Relaxed point defects in In2GeZnN4 (I-4)

Each is one defect in a periodic cell, named by the atoms that it adds and removes. Nearby atoms may have rearranged, and its site needn't be the most stable one. Unless it was free, the lattice is the bulk crystal's, which may come from another functional.

Zn in place of one N atom (Ge8In16N31Zn9, charge -1), loosely relaxed in r2SCAN:
64
Lattice="-9.5088 0 0 0 -9.5088 0 -4.7544 -4.7544 9.4257" pbc="T T T"
In -9.507 -9.513 0.011
In -9.5 -4.776 0.01
Ge -2.335 -2.403 0.033
In -4.797 -9.415 0.096
Ge -7.194 -2.374 0.054
N -8.138 -8.26 1.119
N -3.407 -8.203 1.094
N -6.081 -6.011 1.092
N -1.337 -6.048 1.097
N -3.398 -3.519 1.112
N -6.128 -1.264 1.137
N -1.328 -1.288 1.14
N -8.168 -3.498 1.152
Zn -2.456 -9.551 2.261
In -4.709 -7.08 2.338
Zn -2.351 -4.799 2.316
Zn -7.09 -4.745 2.321
In -4.774 -2.411 2.327
Zn -7.153 -9.503 2.4
In -9.504 -7.17 2.363
In -9.522 -2.423 2.383
N -10.744 -8.55 3.439
N -5.788 -8.49 3.531
N -8.349 -5.77 3.504
N -8.426 -10.565 3.595
N -3.662 -10.577 3.555
N -3.599 -5.761 3.603
N -10.616 -3.819 3.596
N -5.858 -3.731 3.612
In -2.417 -2.454 4.63
In -7.135 -11.876 4.736
Ge -9.689 -9.608 4.658
Ge -4.736 -9.534 4.694
In -2.379 -7.194 4.664
In -6.885 -7.021 4.668
Ge -9.436 -4.804 4.683
Ge -4.692 -4.711 4.721
N -10.639 -10.788 5.792
N -5.797 -10.586 5.844
N -3.713 -8.42 5.829
Zn -8.915 -7.794 5.757
N -10.393 -6.041 5.832
N -8.464 -3.689 5.832
N -5.62 -5.805 5.878
N -3.695 -3.618 5.856
Zn -9.499 -11.914 7.039
In -11.869 -9.561 7.038
In -7.173 -9.353 7.007
In -11.867 -4.77 7.047
Zn -4.762 -11.865 7.072
Zn -4.709 -7.151 7.087
In -7.097 -4.796 7.053
Zn -9.74 -6.804 7.651
N -8.212 -10.865 8.226
N -10.776 -12.916 8.29
N -5.995 -12.935 8.286
N -12.996 -10.861 8.31
N -5.963 -8.148 8.342
N -12.981 -6.096 8.31
N -10.846 -8.2 8.374
N -8.194 -6.006 8.444
Ge -11.886 -11.888 9.422
Ge -7.112 -11.888 9.373
In -9.463 -9.548 9.372

Zn in place of one N atom (Ge8In16N31Zn9, charge +2, atomic moments summing to 0.7 μB), loosely relaxed in r2SCAN:
64
Lattice="-9.5088 0 0 0 -9.5088 0 -4.7544 -4.7544 9.4257" pbc="T T T"
In -4.72 -4.787 0.006
Ge -2.355 -2.388 0.046
In 0 -0.014 -0.001
In -4.766 -9.468 0.065
Ge -7.141 -2.412 0.071
N -8.132 -8.27 1.105
N -3.38 -8.205 1.08
N -6.103 -6.029 1.114
N -1.345 -5.998 1.093
N -3.399 -3.505 1.133
N -6.099 -1.279 1.143
N -1.335 -1.262 1.148
N -8.134 -3.562 1.172
Zn -2.43 -9.52 2.291
In -9.507 -7.144 2.252
In -4.725 -7.119 2.311
Zn -2.364 -4.772 2.336
In -9.512 -2.435 2.326
Zn -7.13 -9.517 2.353
Zn -7.096 -4.824 2.393
In -4.761 -2.41 2.361
N -10.684 -8.451 3.546
N -5.782 -8.542 3.535
N -8.401 -10.577 3.56
N -3.605 -10.574 3.577
N -3.656 -5.752 3.574
N -10.596 -3.784 3.592
N -5.887 -3.749 3.617
N -8.398 -5.978 3.763
Ge -9.636 -9.672 4.593
In -7.129 -11.89 4.728
Ge -4.717 -9.574 4.706
In -2.523 -7.143 4.687
Ge -9.482 -4.727 4.736
Ge -4.722 -4.716 4.724
In -2.377 -2.437 4.685
In -6.759 -7.188 4.809
Zn -9.263 -7.425 5.133
N -10.553 -10.696 5.83
N -5.787 -10.628 5.831
N -10.503 -5.955 5.843
N -3.746 -8.429 5.851
N -5.655 -5.809 5.922
N -8.466 -3.654 5.852
N -3.685 -3.639 5.85
In -7.112 -9.369 6.997
Zn -9.484 -11.902 7.085
Zn -4.749 -11.882 7.072
In -11.875 -9.533 7.06
Zn -4.706 -7.153 7.138
In -11.904 -4.766 7.115
In -7.104 -4.752 7.087
Zn -9.649 -6.936 7.486
N -8.209 -10.805 8.224
N -10.752 -12.922 8.298
N -5.99 -12.91 8.298
N -12.984 -10.872 8.292
N -5.989 -8.136 8.35
N -10.797 -8.209 8.356
N -12.971 -6.136 8.352
N -8.206 -6.053 8.382
Ge -11.876 -11.895 9.411
Ge -7.107 -11.852 9.367
In -14.243 -9.522 9.397

Zn in place of one Ge atom (Ge7In16N32Zn9, charge -2), relaxed in r2SCAN:
64
Lattice="-9.5088 0 0 0 -9.5088 0 -4.7544 -4.7544 9.4257" pbc="T T T"
In -9.51 -9.508 0.029
Ge -7.14 -7.131 0.005
Ge -2.374 -2.376 0.003
N -8.155 -8.238 1.132
N -3.425 -8.236 1.1
N -6.101 -6.009 1.112
N -1.358 -6.001 1.103
N -8.155 -3.504 1.104
N -3.414 -3.497 1.113
N -6.09 -1.272 1.095
N -1.359 -1.269 1.128
Zn -7.127 -9.528 2.357
Zn -2.387 -9.492 2.355
In -9.538 -7.146 2.376
In -4.746 -7.12 2.359
Zn -7.134 -4.752 2.354
Zn -2.378 -4.756 2.354
In -9.486 -2.361 2.375
In -4.768 -2.386 2.357
N -8.314 -10.583 3.515
N -10.711 -8.432 3.517
N -3.659 -10.543 3.582
N -5.856 -8.473 3.583
N -8.395 -5.772 3.582
N -3.643 -5.767 3.594
N -10.628 -3.735 3.581
N -5.871 -3.739 3.593
In -11.872 -11.869 4.724
In -7.152 -11.866 4.692
Zn -9.512 -9.51 4.715
Ge -4.756 -9.509 4.713
In -11.871 -7.148 4.692
In -7.149 -7.147 4.726
Ge -9.511 -4.753 4.711
Ge -4.756 -4.753 4.712
N -5.777 -10.626 5.842
N -3.739 -8.389 5.84
N -10.547 -5.853 5.84
N -5.772 -5.867 5.832
N -8.477 -3.649 5.839
N -3.744 -3.637 5.83
N -10.595 -10.714 5.908
N -8.435 -8.302 5.903
In -11.876 -9.536 7.045
In -7.152 -9.48 7.043
Zn -9.529 -11.893 7.068
Zn -4.755 -11.885 7.07
Zn -9.493 -7.122 7.065
Zn -4.759 -7.133 7.069
In -7.127 -4.762 7.064
In -11.898 -4.743 7.064
N -10.786 -12.929 8.326
N -6.016 -12.918 8.312
N -13.019 -10.863 8.322
N -8.241 -10.862 8.294
N -10.784 -8.151 8.29
N -6.01 -8.151 8.318
N -13.009 -6.097 8.309
N -8.239 -6.085 8.326
Ge -7.134 -11.88 9.422
In -9.513 -9.506 9.39
In -4.759 -9.505 9.423
Ge -11.888 -7.136 9.419
In -9.512 -4.753 9.422

Zn in place of one Ge atom (Ge7In16N32Zn9, charge -1, atomic moments summing to 0.8 μB), loosely relaxed in r2SCAN:
64
Lattice="-9.5088 0 0 0 -9.5088 0 -4.7544 -4.7544 9.4257" pbc="T T T"
In -9.51 -9.51 0.023
Ge -7.137 -7.129 0.003
Ge -2.378 -2.378 0.002
N -8.154 -8.241 1.128
N -3.42 -8.239 1.106
N -6.103 -6.01 1.115
N -1.359 -6.001 1.104
N -8.158 -3.508 1.1
N -3.411 -3.496 1.116
N -6.091 -1.264 1.099
N -1.36 -1.266 1.125
Zn -7.13 -9.526 2.35
Zn -2.383 -9.495 2.351
In -9.534 -7.141 2.362
In -4.752 -7.125 2.357
Zn -7.135 -4.754 2.353
Zn -2.377 -4.755 2.352
In -9.485 -2.366 2.359
In -4.764 -2.382 2.355
N -8.326 -10.579 3.524
N -10.702 -8.433 3.528
N -3.646 -10.538 3.588
N -5.869 -8.481 3.587
N -8.4 -5.778 3.586
N -3.643 -5.771 3.589
N -10.625 -3.728 3.583
N -5.871 -3.736 3.589
In -11.868 -11.868 4.718
In -7.149 -11.87 4.69
Zn -9.512 -9.504 4.698
Ge -4.757 -9.51 4.717
In -11.877 -7.141 4.697
In -7.155 -7.15 4.716
Ge -9.512 -4.753 4.714
Ge -4.757 -4.753 4.702
N -5.778 -10.628 5.839
N -3.738 -8.389 5.839
N -10.546 -5.855 5.84
N -5.777 -5.872 5.827
N -8.478 -3.645 5.836
N -3.738 -3.635 5.826
N -10.571 -10.696 5.923
N -8.456 -8.315 5.922
Zn -9.514 -11.896 7.077
Zn -4.756 -11.887 7.068
In -11.882 -9.516 7.061
In -7.147 -9.5 7.056
Zn -9.507 -7.113 7.08
Zn -4.758 -7.132 7.069
In -7.125 -4.755 7.063
In -11.898 -4.749 7.066
N -10.783 -12.921 8.316
N -6.013 -12.917 8.31
N -13.015 -10.865 8.312
N -8.243 -10.866 8.303
N -6.017 -8.153 8.309
N -10.781 -8.149 8.299
N -13.011 -6.1 8.308
N -8.238 -6.085 8.318
Ge -7.131 -11.885 9.424
In -9.513 -9.506 9.401
In -4.759 -9.507 9.416
Ge -11.889 -7.133 9.423
In -9.51 -4.752 9.42

Zn in place of one In atom (Ge8In15N32Zn9, charge -1), loosely relaxed in r2SCAN:
64
Lattice="-9.5088 0 0 0 -9.5088 0 -4.7544 -4.7544 9.4257" pbc="T T T"
In -9.497 -9.454 0.047
Ge -7.153 -7.13 0.025
Ge -2.351 -7.124 0.025
In -9.517 -4.799 0.048
Ge -7.141 -2.37 -0.001
N -3.408 -8.249 1.115
N -6.1 -6.003 1.115
N -8.158 -3.491 1.118
N -3.395 -3.492 1.119
N -1.349 -1.251 1.117
N -6.113 -1.25 1.119
N -8.199 -8.174 1.174
N -1.309 -6.076 1.175
Zn -7.164 -9.471 2.342
Zn -2.346 -4.783 2.34
In -4.754 -2.371 2.35
Zn -2.343 -9.472 2.36
Zn -9.508 -7.126 2.352
In -4.754 -7.127 2.35
Zn -7.164 -4.779 2.361
In -9.509 -2.373 2.35
N -10.558 -8.437 3.527
N -8.459 -5.813 3.529
N -8.388 -10.535 3.586
N -3.636 -10.521 3.582
N -5.871 -8.477 3.584
N -3.638 -5.775 3.583
N -10.631 -3.717 3.586
N -5.873 -3.73 3.583
In -11.835 -7.134 4.648
In -7.18 -7.117 4.649
In -2.376 -11.879 4.705
Ge -9.512 -9.482 4.679
Ge -4.75 -9.493 4.705
Ge -9.505 -4.771 4.678
Ge -4.755 -4.76 4.705
In -7.131 -2.373 4.706
N -10.531 -10.609 5.821
N -5.773 -10.616 5.827
N -8.479 -8.39 5.827
N -3.711 -8.371 5.811
N -10.536 -5.862 5.83
N -5.794 -5.881 5.813
N -8.484 -3.645 5.82
N -3.734 -3.636 5.826
Zn -9.507 -11.883 7.065
Zn -4.753 -11.883 7.07
In -11.89 -9.5 7.062
In -7.127 -9.499 7.064
Zn -9.507 -7.128 7.059
Zn -4.753 -7.13 7.064
In -11.89 -4.755 7.065
In -7.126 -4.755 7.062
N -10.784 -12.904 8.307
N -6.019 -12.911 8.299
N -12.998 -10.852 8.298
N -8.234 -10.858 8.308
N -6.002 -8.168 8.316
N -10.775 -8.146 8.301
N -13.015 -6.087 8.315
N -8.242 -6.106 8.302
In -9.51 -14.257 9.417
In -9.507 -9.505 9.417
Ge -7.119 -7.128 9.425

Ge in place of one N atom (Ge9In16N31Zn8, charge +1, atomic moments summing to 1.4 μB), loosely relaxed in r2SCAN:
64
Lattice="-9.5088 0 0 0 -9.5088 0 -4.7544 -4.7544 9.4257" pbc="T T T"
In -9.51 -9.511 0.018
In -4.784 -9.455 0.045
Ge -2.355 -7.157 0.005
Ge -7.128 -7.127 0.006
Ge -7.164 -2.368 0.032
Ge -2.365 -2.387 0.015
In -9.449 -4.783 0.068
N -8.15 -8.243 1.126
N -3.408 -8.241 1.105
N -6.091 -6.006 1.109
N -1.345 -6.028 1.121
N -3.407 -3.509 1.104
N -6.114 -1.257 1.119
N -1.355 -1.266 1.122
N -8.131 -3.499 1.157
Zn -2.45 -9.55 2.288
In -4.703 -7.096 2.318
Zn -2.379 -4.774 2.332
Zn -7.093 -4.745 2.343
In -9.542 -2.43 2.323
In -4.775 -2.402 2.328
Zn -7.141 -9.512 2.353
In -9.519 -7.158 2.362
N -8.427 -10.575 3.523
N -10.75 -8.503 3.477
N -5.822 -8.496 3.535
N -3.656 -10.564 3.555
N -8.401 -5.773 3.568
N -3.635 -5.762 3.595
N -10.63 -3.767 3.576
N -5.874 -3.728 3.601
Ge -9.695 -9.631 4.534
In -6.888 -6.955 4.548
In -7.152 -11.875 4.7
Ge -4.731 -9.526 4.688
In -2.392 -7.138 4.699
Ge -9.505 -4.752 4.714
Ge -4.722 -4.712 4.714
In -2.42 -2.43 4.654
N -10.61 -10.706 5.79
N -5.731 -10.67 5.8
N -3.739 -8.397 5.823
N -10.574 -5.843 5.835
N -8.479 -3.647 5.828
N -3.721 -3.617 5.837
N -5.701 -5.814 5.869
Ge -8.558 -8.246 5.96
Zn -9.508 -11.889 7.047
In -11.897 -9.526 7.044
Zn -4.727 -11.906 7.084
Zn -4.735 -7.134 7.084
In -11.928 -4.71 7.09
In -7.122 -4.748 7.07
In -6.871 -9.628 7.236
Zn -9.738 -6.817 7.369
N -10.771 -12.893 8.302
N -5.998 -12.919 8.306
N -12.994 -10.858 8.309
N -8.229 -10.898 8.302
N -10.823 -8.165 8.33
N -12.998 -6.096 8.317
N -5.916 -8.14 8.398
N -8.229 -6.04 8.373
In -9.491 -9.515 9.382

Ge in place of one N atom (Ge9In16N31Zn8, charge +3), loosely relaxed in r2SCAN:
64
Lattice="-9.5088 0 0 0 -9.5088 0 -4.7544 -4.7544 9.4257" pbc="T T T"
In -4.763 -9.451 0.038
Ge -7.132 -7.147 0.004
Ge -2.382 -2.4 0.011
In -9.496 -0.038 0.021
Ge -2.354 -7.224 0.097
In -9.466 -4.768 0.077
In -4.713 -4.831 0.098
N -8.149 -8.263 1.113
N -6.124 -6.037 1.138
N -1.364 -6 1.133
N -8.079 -3.517 1.107
N -3.409 -3.501 1.127
N -6.067 -1.288 1.081
N -1.361 -1.289 1.113
N -3.429 -8.283 1.191
Zn -2.439 -9.593 2.313
Zn -7.105 -9.531 2.287
In -9.493 -7.103 2.303
In -9.516 -2.431 2.289
In -4.774 -7.145 2.388
Zn -7.103 -4.768 2.383
Zn -2.387 -4.757 2.371
In -4.759 -2.394 2.365
N -10.741 -8.443 3.416
N -8.388 -10.566 3.476
N -3.647 -10.552 3.631
N -5.923 -8.519 3.599
N -8.42 -5.779 3.596
N -3.662 -5.766 3.586
N -10.623 -3.701 3.606
N -5.89 -3.721 3.6
Ge -9.526 -9.424 4.361
Ge -4.786 -9.519 4.712
In -7.133 -7.111 4.662
In -2.406 -7.132 4.67
Ge -4.775 -4.752 4.701
Ge -9.51 -4.734 4.71
In -7.168 -2.372 4.694
In -2.391 -2.391 4.702
N -5.801 -10.653 5.826
N -3.773 -8.37 5.794
N -5.801 -5.882 5.833
N -10.587 -5.841 5.796
N -8.489 -3.637 5.833
N -3.753 -3.628 5.827
N -10.369 -10.408 5.896
Ge -9.248 -8.979 6.711
Zn -9.466 -11.979 7.123
Zn -4.767 -11.945 7.084
In -12.089 -9.523 7.067
Zn -4.77 -7.12 7.061
In -11.953 -4.724 7.072
In -7.098 -4.72 7.069
In -6.886 -9.719 7.342
Zn -9.657 -6.644 7.256
N -10.714 -8.223 8.182
N -10.793 -12.915 8.289
N -13.038 -10.894 8.319
N -12.987 -6.136 8.289
N -8.212 -6.052 8.337
N -5.994 -12.94 8.351
N -8.237 -11.002 8.41
N -5.957 -8.145 8.353
Ge -11.87 -7.124 9.41

Ge in place of one N atom (Ge9In16N31Zn8, charge +5), loosely relaxed in r2SCAN:
64
Lattice="-9.5088 0 0 0 -9.5088 0 -4.7544 -4.7544 9.4257" pbc="T T T"
In -4.726 -4.78 0.011
Ge -7.138 -2.395 0.05
Ge -2.372 -2.388 0.038
In -4.772 -9.469 0.056
N -8.135 -8.28 1.092
N -3.355 -8.242 1.119
N -6.107 -6.042 1.107
N -1.358 -5.985 1.101
N -8.139 -3.549 1.145
N -3.4 -3.502 1.129
N -6.099 -1.278 1.136
N -1.325 -1.265 1.138
Zn -2.514 -9.629 2.221
In -9.486 -7.123 2.182
Zn -7.122 -9.509 2.312
In -4.709 -7.124 2.271
Zn -2.376 -4.76 2.339
Zn -6.984 -4.711 2.265
In -9.514 -2.454 2.293
In -4.753 -2.396 2.35
N -8.371 -10.573 3.547
N -5.81 -8.544 3.528
N -3.593 -10.552 3.596
N -3.683 -5.739 3.559
N -10.617 -3.748 3.589
N -5.883 -3.744 3.607
N -8.504 -6.034 3.844
N -10.433 -8.283 3.858
Ge -9.691 -9.862 4.529
In -6.67 -7.016 4.609
Ge -4.733 -9.558 4.701
In -2.625 -7.108 4.725
Ge -4.72 -4.694 4.728
Ge -9.511 -4.647 4.742
In -7.126 -2.407 4.714
In -2.407 -2.44 4.706
Ge -9.258 -7.34 5.119
N -5.795 -10.645 5.801
N -10.488 -5.978 5.8
N -10.544 -10.683 5.876
N -3.778 -8.434 5.858
N -5.675 -5.797 5.921
N -8.471 -3.631 5.856
N -3.682 -3.648 5.863
Zn -9.488 -11.925 7.114
Zn -4.737 -11.905 7.081
In -11.907 -9.519 7.078
Zn -4.726 -7.144 7.13
In -11.913 -4.765 7.143
In -7.117 -4.737 7.095
In -6.983 -9.604 7.172
Zn -9.622 -6.969 7.539
N -10.755 -12.927 8.301
N -5.992 -12.907 8.3
N -12.998 -10.875 8.289
N -8.243 -10.87 8.289
N -10.802 -8.215 8.349
N -6.019 -8.134 8.309
N -12.984 -6.148 8.333
N -8.201 -6.044 8.377
Ge -11.884 -11.897 9.398
Ge -7.097 -11.892 9.407
In -14.231 -9.517 9.405
In -4.752 -4.775 9.403

Ge in place of one N atom (Ge9In16N31Zn8, charge -1), loosely relaxed in r2SCAN:
64
Lattice="-9.5088 0 0 0 -9.5088 0 -4.7544 -4.7544 9.4257" pbc="T T T"
In -9.512 -9.503 0.029
Ge -2.358 -7.178 0.018
Ge -7.122 -7.112 0.015
In -9.467 -4.786 0.044
Ge -7.19 -2.365 0.038
In -4.785 -9.452 0.069
N -8.147 -8.232 1.136
N -3.398 -8.243 1.141
N -6.076 -5.984 1.098
N -1.332 -6.048 1.122
N -8.164 -3.501 1.145
N -3.401 -3.511 1.091
N -6.13 -1.257 1.126
N -1.351 -1.271 1.116
Zn -2.423 -9.549 2.308
In -4.707 -7.077 2.331
Zn -2.373 -4.781 2.321
Zn -7.103 -4.731 2.333
In -9.552 -2.436 2.323
In -4.771 -2.403 2.313
Zn -7.138 -9.506 2.378
In -9.502 -7.149 2.403
N -8.421 -10.613 3.505
N -3.653 -10.569 3.542
N -10.712 -8.527 3.503
N -5.789 -8.488 3.51
N -8.4 -5.71 3.53
N -3.612 -5.765 3.6
N -10.648 -3.756 3.566
N -5.858 -3.731 3.585
Ge -9.612 -9.638 4.598
In -6.981 -7.026 4.597
In -7.131 -11.873 4.696
Ge -4.727 -9.52 4.675
In -11.855 -7.136 4.716
Ge -9.51 -4.739 4.702
Ge -4.723 -4.727 4.712
In -2.431 -2.431 4.654
N -10.621 -10.742 5.784
N -5.693 -10.687 5.79
N -3.721 -8.397 5.817
N -10.611 -5.768 5.837
N -5.705 -5.824 5.843
N -8.468 -3.64 5.825
N -3.74 -3.614 5.833
Ge -8.58 -8.233 6.018
In -11.86 -9.517 7.036
Zn -9.502 -11.888 7.053
Zn -4.73 -11.903 7.086
Zn -4.748 -7.137 7.07
In -7.13 -4.781 7.058
In -11.936 -4.691 7.095
In -6.944 -9.634 7.163
Zn -9.727 -6.851 7.331
N -10.772 -12.893 8.321
N -6 -12.931 8.302
N -12.984 -10.857 8.302
N -8.221 -10.934 8.329
N -13.016 -6.081 8.316
N -5.931 -8.156 8.376
N -10.866 -8.147 8.363
N -8.242 -6.006 8.41
In -9.48 -9.496 9.327
Ge -7.121 -7.135 9.42

Ge in place of one N atom (Ge9In16N31Zn8, charge +2, atomic moments summing to 0.7 μB), loosely relaxed in r2SCAN:
64
Lattice="-9.5088 0 0 0 -9.5088 0 -4.7544 -4.7544 9.4257" pbc="T T T"
In -4.785 -9.458 0.028
Ge -2.354 -7.161 0.005
Ge -7.128 -7.135 0.002
Ge -7.162 -2.361 0.032
Ge -2.352 -2.401 0.027
In -9.506 -0.006 0.012
In -9.439 -4.784 0.088
N -8.149 -8.25 1.123
N -3.413 -8.257 1.091
N -6.093 -6.014 1.11
N -1.35 -6.03 1.122
N -3.409 -3.51 1.107
N -6.107 -1.253 1.116
N -1.354 -1.265 1.127
N -8.12 -3.482 1.171
Zn -2.468 -9.562 2.282
Zn -7.137 -9.507 2.349
In -4.7 -7.105 2.312
Zn -2.375 -4.77 2.332
Zn -7.077 -4.74 2.336
In -9.533 -2.412 2.342
In -4.774 -2.4 2.33
In -9.519 -7.163 2.351
N -10.777 -8.49 3.458
N -5.835 -8.493 3.542
N -8.399 -5.768 3.546
N -3.665 -10.562 3.566
N -8.426 -10.526 3.567
N -3.636 -5.758 3.587
N -10.625 -3.764 3.584
N -5.875 -3.72 3.607
Ge -9.764 -9.616 4.526
In -6.874 -6.917 4.519
In -7.154 -11.874 4.71
Ge -4.739 -9.52 4.696
In -2.416 -7.141 4.689
Ge -9.488 -4.754 4.703
Ge -4.718 -4.708 4.711
In -2.425 -2.431 4.655
N -10.618 -10.697 5.796
N -5.755 -10.649 5.812
N -3.744 -8.396 5.827
N -10.52 -5.906 5.824
N -8.481 -3.651 5.829
N -3.712 -3.623 5.841
Ge -8.551 -8.234 5.934
N -5.696 -5.812 5.866
Zn -9.508 -11.889 7.043
Zn -4.728 -11.904 7.087
In -11.916 -9.53 7.051
Zn -4.738 -7.135 7.083
In -11.919 -4.726 7.082
In -7.107 -4.738 7.063
In -6.875 -9.623 7.275
Zn -9.76 -6.809 7.408
N -10.771 -12.899 8.287
N -5.995 -12.92 8.307
N -12.998 -10.859 8.317
N -8.234 -10.905 8.303
N -10.809 -8.176 8.323
N -12.991 -6.101 8.31
N -8.214 -6.08 8.333
N -5.902 -8.142 8.409
In -9.489 -9.529 9.397

Ge in place of one N atom (Ge9In16N31Zn8, charge +4, atomic moments summing to 0.7 μB), loosely relaxed in r2SCAN:
64
Lattice="-9.5088 0 0 0 -9.5088 0 -4.7544 -4.7544 9.4257" pbc="T T T"
Ge -2.356 -2.387 0.04
In -4.76 -9.462 0.052
Ge -7.133 -2.398 0.057
N -8.123 -8.271 1.097
N -3.36 -8.211 1.104
N -6.095 -6.031 1.094
N -1.341 -5.994 1.107
N -8.134 -3.559 1.144
N -3.394 -3.499 1.128
N -6.086 -1.278 1.133
N -1.326 -1.252 1.146
Zn -2.494 -9.579 2.227
In -9.465 -7.115 2.208
Zn -7.107 -9.509 2.316
In -4.737 -7.125 2.289
Zn -2.368 -4.764 2.328
Zn -6.966 -4.713 2.266
In -9.507 -2.453 2.283
In -4.742 -2.396 2.354
N -8.374 -10.573 3.539
N -5.776 -8.565 3.522
N -3.694 -5.726 3.539
N -3.563 -10.56 3.58
N -10.597 -3.754 3.574
N -5.892 -3.736 3.604
N -10.49 -8.309 3.805
N -8.506 -6.096 3.924
Ge -9.688 -9.848 4.53
Ge -4.711 -9.592 4.698
In -2.664 -7.095 4.719
Ge -9.51 -4.656 4.748
Ge -4.746 -4.71 4.72
In -2.4 -2.46 4.698
In -7.118 -2.39 4.728
In -6.72 -7.217 4.804
Ge -9.376 -7.352 5.157
N -5.756 -10.669 5.809
N -10.57 -5.909 5.795
N -3.7 -3.651 5.849
N -10.545 -10.693 5.866
N -3.777 -8.441 5.862
N -5.672 -5.816 5.918
N -8.466 -3.631 5.855
In -7.056 -9.459 7.018
Zn -9.466 -11.911 7.117
Zn -4.744 -11.898 7.076
In -11.898 -9.521 7.075
In -11.929 -4.748 7.143
In -7.105 -4.741 7.085
Zn -4.721 -7.142 7.16
Zn -9.621 -6.978 7.534
N -8.196 -10.829 8.244
N -10.749 -12.918 8.297
N -5.987 -12.911 8.3
N -12.991 -10.878 8.286
N -6.002 -8.141 8.337
N -10.801 -8.217 8.358
N -12.978 -6.138 8.351
N -8.197 -6.048 8.371
Ge -11.875 -11.89 9.397
Ge -7.091 -11.865 9.383
In -9.451 -9.541 9.418
In -4.735 -9.525 9.385
In -4.751 -4.764 9.416

Ge in place of one Zn atom (Ge9In16N32Zn7, charge +2), relaxed in r2SCAN:
64
Lattice="-9.5088 0 0 0 -9.5088 0 -4.7544 -4.7544 9.4257" pbc="T T T"
In -4.77 -9.471 0.009
Ge -7.136 -7.13 0
Ge -2.371 -7.132 0
In -4.737 -4.789 0.01
In -9.505 -4.748 0.003
Ge -2.379 -2.422 0.001
Ge -7.126 -2.332 0
In -0.001 -0.005 0.002
N -8.156 -8.251 1.117
N -3.4 -8.255 1.113
N -6.108 -6.005 1.111
N -1.353 -6.009 1.116
N -8.125 -3.481 1.098
N -3.421 -3.5 1.116
N -6.087 -1.251 1.113
N -1.381 -1.271 1.098
In -9.508 -7.13 2.342
Zn -7.135 -9.503 2.355
Zn -2.383 -9.513 2.356
In -4.754 -7.13 2.355
Zn -7.125 -4.751 2.354
Zn -2.374 -4.76 2.355
In -9.508 -2.377 2.353
In -4.755 -2.376 2.366
N -8.406 -10.504 3.612
N -3.636 -10.532 3.594
N -10.631 -8.464 3.595
N -5.876 -8.485 3.597
N -8.387 -5.796 3.595
N -3.633 -5.776 3.598
N -10.613 -3.757 3.61
N -5.874 -3.729 3.593
Ge -9.552 -9.505 4.71
Ge -4.754 -9.513 4.712
In -7.094 -7.112 4.693
In -2.413 -7.147 4.695
Ge -9.464 -4.755 4.71
Ge -4.753 -4.747 4.712
In -7.135 -2.373 4.702
In -2.371 -2.379 4.703
N -10.532 -10.621 5.842
N -5.79 -10.624 5.83
N -3.737 -8.393 5.84
N -5.771 -5.866 5.842
N -8.484 -3.638 5.84
N -3.719 -3.635 5.828
N -8.545 -8.315 5.919
N -10.471 -5.942 5.92
In -11.911 -9.534 7.05
Zn -9.507 -11.886 7.068
Zn -4.754 -11.887 7.069
In -7.107 -9.533 7.084
Ge -9.508 -7.13 7.067
Zn -4.754 -7.132 7.068
In -11.91 -4.726 7.085
In -7.106 -4.727 7.051
N -10.696 -8.093 8.214
N -8.32 -6.169 8.216
N -10.773 -12.9 8.295
N -6.017 -12.921 8.309
N -8.243 -10.868 8.295
N -13.001 -10.848 8.308
N -6.02 -8.155 8.294
N -12.996 -6.106 8.293

Ge in place of one In atom (Ge9In15N32Zn8, charge +1), relaxed in r2SCAN:
64
Lattice="-9.5088 0 0 0 -9.5088 0 -4.7544 -4.7544 9.4257" pbc="T T T"
In -9.516 -9.496 0.024
Ge -2.342 -7.166 0.023
Ge -7.162 -7.085 0.025
In -9.499 -4.756 0.027
Ge -7.135 -2.368 0.005
Ge -2.374 -2.378 0.004
N -3.403 -8.246 1.12
N -6.106 -6.003 1.124
N -8.157 -3.484 1.129
N -3.388 -3.509 1.126
N -1.352 -1.258 1.125
N -6.122 -1.234 1.125
N -8.285 -8.112 1.248
N -1.22 -6.142 1.249
Zn -2.364 -9.489 2.336
In -4.754 -7.126 2.347
Zn -7.144 -4.761 2.341
Zn -7.144 -9.492 2.364
Ge -9.506 -7.128 2.35
Zn -2.364 -4.763 2.362
In -9.51 -2.371 2.354
In -4.754 -2.372 2.351
N -10.493 -8.349 3.453
N -8.524 -5.903 3.454
N -8.389 -10.529 3.579
N -3.616 -10.513 3.576
N -5.864 -8.479 3.575
N -3.643 -5.773 3.575
N -10.629 -3.724 3.578
N -5.891 -3.738 3.58
In -2.372 -11.877 4.702
Ge -9.468 -9.472 4.679
Ge -4.746 -9.501 4.698
In -7.137 -7.135 4.671
In -2.369 -7.117 4.671
Ge -9.549 -4.783 4.679
Ge -4.757 -4.752 4.7
In -7.135 -2.375 4.706
N -10.522 -10.576 5.795
N -5.773 -10.619 5.819
N -8.471 -8.372 5.825
N -3.706 -8.375 5.805
N -10.546 -5.879 5.829
N -5.798 -5.877 5.806
N -8.495 -3.678 5.793
N -3.731 -3.632 5.818
Zn -9.507 -11.882 7.064
Zn -4.752 -11.882 7.057
In -11.883 -9.492 7.065
In -7.12 -9.505 7.06
Zn -9.509 -7.129 7.07
Zn -4.753 -7.13 7.064
In -7.133 -4.762 7.064
In -11.897 -4.748 7.064
N -10.815 -12.894 8.335
N -6.003 -12.918 8.299
N -8.202 -10.865 8.333
N -13.015 -10.843 8.301
N -6.007 -8.174 8.323
N -10.773 -8.146 8.31
N -13.012 -6.082 8.322
N -8.247 -6.107 8.308
In -9.513 -14.256 9.419
In -9.505 -9.506 9.418
